Relaxed structures: W(110) on Ta-ended TaN(10−11) (tungsten carbide structure)

The metal film is strained to fit the substrate, and the learned potential PET-MAD placed it. DFT then relaxed the substrate's upper half and the film's two nearest planes, with the rest of the film rigid.

The substrate's slab alone (20 N and 20 Ta atoms), relaxed in r2SCAN+rVV10:
40
Lattice="-5.153 -2.7372 0 6.1273 -5.4745 0 0 0 27.7927" pbc="T T F"
N -1.129 -5.844 5.5
N 2.979 -5.844 5.5
N -4.193 -3.107 5.5
N -0.085 -3.107 5.5
Ta 1.107 -6.698 5.764
Ta -1.956 -3.961 5.764
Ta 2.152 -3.961 5.764
Ta -0.912 -1.223 5.764
N 1.076 -5.117 7.324
N 5.185 -5.117 7.324
N -1.987 -2.38 7.324
N 2.121 -2.38 7.324
Ta -0.984 -5.898 7.636
Ta 3.124 -5.898 7.636
Ta -4.048 -3.16 7.636
Ta 0.06 -3.16 7.636
N 2.125 -7.083 9.235
N -0.939 -4.346 9.235
N 3.169 -4.346 9.235
N 0.106 -1.608 9.235
Ta 1.115 -5.13 9.552
Ta 5.223 -5.13 9.552
Ta -1.948 -2.392 9.552
Ta 2.16 -2.392 9.552
N 0.121 -6.318 11.167
N 4.23 -6.318 11.167
N -2.942 -3.58 11.167
N 1.166 -3.58 11.167
Ta 2.165 -7.097 11.458
Ta -0.899 -4.36 11.458
Ta 3.21 -4.36 11.458
Ta 0.146 -1.623 11.458
N -1.858 -5.562 12.994
N 2.251 -5.562 12.994
N -4.921 -2.825 12.994
N -0.813 -2.825 12.994
Ta 0.141 -6.325 13.331
Ta 4.25 -6.325 13.331
Ta -2.922 -3.588 13.331
Ta 1.186 -3.588 13.331

The strained film alone (24 W atoms), relaxed in r2SCAN+rVV10:
24
Lattice="-5.153 -2.7372 0 6.1273 -5.4745 0 0 0 27.7927" pbc="T T F"
W 2.203 -6.127 15.443
W 4.78 -4.758 15.443
W 0.161 -4.302 15.443
W 2.738 -2.933 15.443
W -1.881 -2.477 15.443
W 0.695 -1.108 15.443
W -0.103 -5.898 17.538
W 2.474 -4.53 17.538
W -2.145 -4.073 17.538
W 0.431 -2.705 17.538
W -4.188 -2.249 17.538
W -1.611 -0.88 17.538
W 2.207 -6.126 19.735
W 4.784 -4.757 19.735
W 0.165 -4.301 19.735
W 2.741 -2.932 19.735
W -1.878 -2.476 19.735
W 0.699 -1.108 19.735
W -0.102 -5.898 21.971
W 2.474 -4.529 21.971
W -2.145 -4.073 21.971
W 0.432 -2.704 21.971
W -4.187 -2.248 21.971
W -1.611 -0.88 21.971
